Relaxed crystal structures

KAgS (P4/nmm), relaxed in r2SCAN:
{"group": "P4/nmm", "origin": 2, "cell": {"a": 4.341, "c": 7.515}, "sites": [["Ag", "2a", 0.75, 0.25, 0], ["S", "2c", 0.25, 0.25, 0.2171], ["K", "2c", 0.25, 0.25, 0.6558]]}

Ag2BaS2 (P-3m1), relaxed in r2SCAN:
{"group": "P-3m1", "cell": {"a": 4.385, "c": 7.24}, "sites": [["Ba", "1a", 0, 0, 0], ["Ag", "2d", "1/3", "2/3", 0.6238], ["S", "2d", "1/3", "2/3", 0.256]]}

NaAgS (P4/nmm), relaxed in r2SCAN:
{"group": "P4/nmm", "origin": 2, "cell": {"a": 4.085, "c": 7.07}, "sites": [["Ag", "2a", 0.75, 0.25, 0], ["S", "2c", 0.25, 0.25, 0.2516], ["Na", "2c", 0.25, 0.25, 0.6507]]}

RbAgS (P4/nmm), relaxed in r2SCAN:
{"group": "P4/nmm", "origin": 2, "cell": {"a": 4.454, "c": 7.743}, "sites": [["Ag", "2a", 0.75, 0.25, 0], ["S", "2c", 0.25, 0.25, 0.2012], ["Rb", "2c", 0.25, 0.25, 0.6559]]}

TlAgS (P4/nmm), relaxed in r2SCAN:
{"group": "P4/nmm", "origin": 2, "cell": {"a": 4.18, "c": 8.229}, "sites": [["Ag", "2a", 0.75, 0.25, 0], ["S", "2c", 0.25, 0.25, 0.2049], ["Tl", "2c", 0.25, 0.25, 0.6575]]}

NaAgS (P4/nmm), relaxed in r2SCAN:
{"group": "P4/nmm", "origin": 2, "cell": {"a": 4.452, "c": 6.33}, "sites": [["Ag", "2a", 0.75, 0.25, 0], ["S", "2c", 0.25, 0.25, 0.2424], ["Na", "2b", 0.75, 0.25, 0.5]]}

AgNbS2 (P63/mmc), relaxed in r2SCAN:
{"group": "P6_3/mmc", "cell": {"a": 3.396, "c": 14.149}, "sites": [["Ag", "2a", 0, 0, 0], ["Nb", "2b", 0, 0, 0.25], ["S", "4f", "1/3", "2/3", 0.14]]}
